Relaxed structures: CaIrAl4Si2

In CaIrAl4Si2, one Ca atom in 4 was replaced by Mg, Sr or Ta. All runs used one cell of 32 atoms, in which the atoms and the lattice relaxed.

CaIrAl4Si2 (P4/mmm), relaxed in PBEsol:
{"group": "P4/mmm", "cell": {"a": 4.126, "c": 8.362}, "sites": [["Al", "4i", 0, 0.5, 0.3311], ["Ca", "1a", 0, 0, 0], ["Ir", "1b", 0, 0, 0.5], ["Si", "2h", 0.5, 0.5, 0.1403]]}

CaIrAl4Si2 (P4/mmm), relaxed in r2SCAN+SOC:
{"group": "P4/mmm", "cell": {"a": 4.143, "c": 8.361}, "sites": [["Al", "4i", 0, 0.5, 0.3322], ["Ca", "1a", 0, 0, 0], ["Ir", "1b", 0, 0, 0.5], ["Si", "2h", 0.5, 0.5, 0.1409]]}

CaIrAl4Si2 (P4/mmm), relaxed in HSE12s+SOC:
{"group": "P4/mmm", "cell": {"a": 4.132, "c": 8.369}, "sites": [["Al", "4i", 0, 0.5, 0.3325], ["Ca", "1a", 0, 0, 0], ["Ir", "1b", 0, 0, 0.5], ["Si", "2h", 0.5, 0.5, 0.1405]]}

Mg substituting for Ca in CaIrAl4Si2 (P4/mmm), 1 in 4, relaxed in r2SCAN:
{"group": "I4/mmm", "cell": {"a": 8.232, "c": 16.839}, "sites": [["Al", "16n", 0, 0.2465, 0.1686], ["Al", "16n", 0, 0.2534, 0.3373], ["Ca", "2b", 0, 0, 0.5], ["Ca", "4c", 0, 0.5, 0], ["Ir", "4d", 0, 0.5, 0.25], ["Ir", "4e", 0, 0, 0.2561], ["Mg", "2a", 0, 0, 0], ["Si", "16m", 0.2435, 0.2435, 0.07]]}

Mg substituting for Ca in CaIrAl4Si2 (P4/mmm), 1 in 4, relaxed in PBEsol:
{"group": "I4/mmm", "cell": {"a": 8.207, "c": 16.81}, "sites": [["Al", "16n", 0, 0.2463, 0.1681], ["Al", "16n", 0, 0.2534, 0.3379], ["Ca", "2b", 0, 0, 0.5], ["Ca", "4c", 0, 0.5, 0], ["Ir", "4d", 0, 0.5, 0.25], ["Ir", "4e", 0, 0, 0.2561], ["Mg", "2a", 0, 0, 0], ["Si", "16m", 0.2438, 0.2438, 0.0698]]}

Mg substituting for Ca in CaIrAl4Si2 (P4/mmm), 1 in 4, relaxed in r2SCAN+SOC:
{"group": "I4/mmm", "cell": {"a": 8.233, "c": 16.825}, "sites": [["Al", "16n", 0, 0.2465, 0.1687], ["Al", "16n", 0, 0.2535, 0.3371], ["Ca", "2b", 0, 0, 0.5], ["Ca", "4c", 0, 0.5, 0], ["Ir", "4d", 0, 0.5, 0.25], ["Ir", "4e", 0, 0, 0.2561], ["Mg", "2a", 0, 0, 0], ["Si", "16m", 0.2435, 0.2435, 0.0701]]}

Mg substituting for Ca in CaIrAl4Si2 (P4/mmm), 1 in 4, relaxed in HSE06:
{"group": "I4/mmm", "cell": {"a": 8.221, "c": 16.861}, "sites": [["Al", "16n", 0, 0.2464, 0.1688], ["Al", "16n", 0, 0.2536, 0.3373], ["Ca", "2b", 0, 0, 0.5], ["Ca", "4c", 0, 0.5, 0], ["Ir", "4d", 0, 0.5, 0.25], ["Ir", "4e", 0, 0, 0.2562], ["Mg", "2a", 0, 0, 0], ["Si", "16m", 0.2435, 0.2435, 0.0698]]}

Mg substituting for Ca in CaIrAl4Si2 (P4/mmm), 1 in 4, relaxed in HSE12s+SOC:
{"group": "I4/mmm", "cell": {"a": 8.213, "c": 16.83}, "sites": [["Al", "16n", 0, 0.2465, 0.1689], ["Al", "16n", 0, 0.2535, 0.337], ["Ca", "2b", 0, 0, 0.5], ["Ca", "4c", 0, 0.5, 0], ["Ir", "4d", 0, 0.5, 0.25], ["Ir", "4e", 0, 0, 0.2561], ["Mg", "2a", 0, 0, 0], ["Si", "16m", 0.2436, 0.2436, 0.0699]]}

Sr substituting for Ca in CaIrAl4Si2 (P4/mmm), 1 in 4, relaxed in r2SCAN:
{"group": "I4/mmm", "cell": {"a": 8.32, "c": 16.721}, "sites": [["Al", "16n", 0, 0.2483, 0.3325], ["Al", "16n", 0, 0.252, 0.165], ["Ca", "2b", 0, 0, 0.5], ["Ca", "4c", 0, 0.5, 0], ["Ir", "4d", 0, 0.5, 0.25], ["Ir", "4e", 0, 0, 0.2469], ["Si", "16m", 0.2466, 0.2466, 0.4292], ["Sr", "2a", 0, 0, 0]]}

Sr substituting for Ca in CaIrAl4Si2 (P4/mmm), 1 in 4, relaxed in PBEsol:
{"group": "I4/mmm", "cell": {"a": 8.288, "c": 16.687}, "sites": [["Al", "16n", 0, 0.2481, 0.3327], ["Al", "16n", 0, 0.2521, 0.1644], ["Ca", "2b", 0, 0, 0.5], ["Ca", "4c", 0, 0.5, 0], ["Ir", "4d", 0, 0.5, 0.25], ["Ir", "4e", 0, 0, 0.2466], ["Si", "16m", 0.2465, 0.2465, 0.4295], ["Sr", "2a", 0, 0, 0]]}

Sr substituting for Ca in CaIrAl4Si2 (P4/mmm), 1 in 4, relaxed in r2SCAN+SOC:
{"group": "I4/mmm", "cell": {"a": 8.322, "c": 16.703}, "sites": [["Al", "16n", 0, 0.2483, 0.3324], ["Al", "16n", 0, 0.252, 0.1652], ["Ca", "2b", 0, 0, 0.5], ["Ca", "4c", 0, 0.5, 0], ["Ir", "4d", 0, 0.5, 0.25], ["Ir", "4e", 0, 0, 0.247], ["Si", "16m", 0.2466, 0.2466, 0.4292], ["Sr", "2a", 0, 0, 0]]}

Sr substituting for Ca in CaIrAl4Si2 (P4/mmm), 1 in 4, relaxed in HSE06:
{"group": "I4/mmm", "cell": {"a": 8.308, "c": 16.739}, "sites": [["Al", "16n", 0, 0.2483, 0.3324], ["Al", "16n", 0, 0.252, 0.165], ["Ca", "2b", 0, 0, 0.5], ["Ca", "4c", 0, 0.5, 0], ["Ir", "4d", 0, 0.5, 0.25], ["Ir", "4e", 0, 0, 0.2469], ["Si", "16m", 0.2467, 0.2467, 0.4295], ["Sr", "2a", 0, 0, 0]]}

Sr substituting for Ca in CaIrAl4Si2 (P4/mmm), 1 in 4, relaxed in HSE12s+SOC:
{"group": "I4/mmm", "cell": {"a": 8.299, "c": 16.708}, "sites": [["Al", "16n", 0, 0.2483, 0.3322], ["Al", "16n", 0, 0.2519, 0.1652], ["Ca", "2b", 0, 0, 0.5], ["Ca", "4c", 0, 0.5, 0], ["Ir", "4d", 0, 0.5, 0.25], ["Ir", "4e", 0, 0, 0.2469], ["Si", "16m", 0.2468, 0.2468, 0.4294], ["Sr", "2a", 0, 0, 0]]}

Ta substituting for Ca in CaIrAl4Si2 (P4/mmm), 1 in 4, relaxed in r2SCAN:
{"group": "I4/mmm", "cell": {"a": 8.161, "c": 16.813}, "sites": [["Al", "16n", 0, 0.2408, 0.1726], ["Al", "16n", 0, 0.2592, 0.3419], ["Ca", "2b", 0, 0, 0.5], ["Ca", "4c", 0, 0.5, 0], ["Ir", "4d", 0, 0.5, 0.25], ["Ir", "4e", 0, 0, 0.2655], ["Si", "16m", 0.2342, 0.2342, 0.0694], ["Ta", "2a", 0, 0, 0]]}

Ta substituting for Ca in CaIrAl4Si2 (P4/mmm), 1 in 4, relaxed in PBEsol:
{"group": "I4/mmm", "cell": {"a": 8.118, "c": 16.852}, "sites": [["Al", "16n", 0, 0.2402, 0.1737], ["Al", "16n", 0, 0.2603, 0.3437], ["Ca", "2b", 0, 0, 0.5], ["Ca", "4c", 0, 0.5, 0], ["Ir", "4d", 0, 0.5, 0.25], ["Ir", "4e", 0, 0, 0.2674], ["Si", "16m", 0.2316, 0.2316, 0.0693], ["Ta", "2a", 0, 0, 0]]}

Ta substituting for Ca in CaIrAl4Si2 (P4/mmm), 1 in 4, relaxed in r2SCAN+SOC:
{"group": "I4/mmm", "cell": {"a": 8.164, "c": 16.805}, "sites": [["Al", "16n", 0, 0.241, 0.1729], ["Al", "16n", 0, 0.2592, 0.3417], ["Ca", "2b", 0, 0, 0.5], ["Ca", "4c", 0, 0.5, 0], ["Ir", "4d", 0, 0.5, 0.25], ["Ir", "4e", 0, 0, 0.2654], ["Si", "16m", 0.2342, 0.2342, 0.0695], ["Ta", "2a", 0, 0, 0]]}

Ta substituting for Ca in CaIrAl4Si2 (P4/mmm), 1 in 4, relaxed in HSE06:
{"group": "I4/mmm", "cell": {"a": 8.156, "c": 16.825}, "sites": [["Al", "16n", 0, 0.2406, 0.1732], ["Al", "16n", 0, 0.2595, 0.342], ["Ca", "2b", 0, 0, 0.5], ["Ca", "4c", 0, 0.5, 0], ["Ir", "4d", 0, 0.5, 0.25], ["Ir", "4e", 0, 0, 0.2659], ["Si", "16m", 0.2338, 0.2338, 0.0692], ["Ta", "2a", 0, 0, 0]]}

Ta substituting for Ca in CaIrAl4Si2 (P4/mmm), 1 in 4, relaxed in HSE12s+SOC:
{"group": "I4/mmm", "cell": {"a": 8.148, "c": 16.809}, "sites": [["Al", "16n", 0, 0.2411, 0.1733], ["Al", "16n", 0, 0.2593, 0.3415], ["Ca", "2b", 0, 0, 0.5], ["Ca", "4c", 0, 0.5, 0], ["Ir", "4d", 0, 0.5, 0.25], ["Ir", "4e", 0, 0, 0.2653], ["Si", "16m", 0.2341, 0.2341, 0.0693], ["Ta", "2a", 0, 0, 0]]}
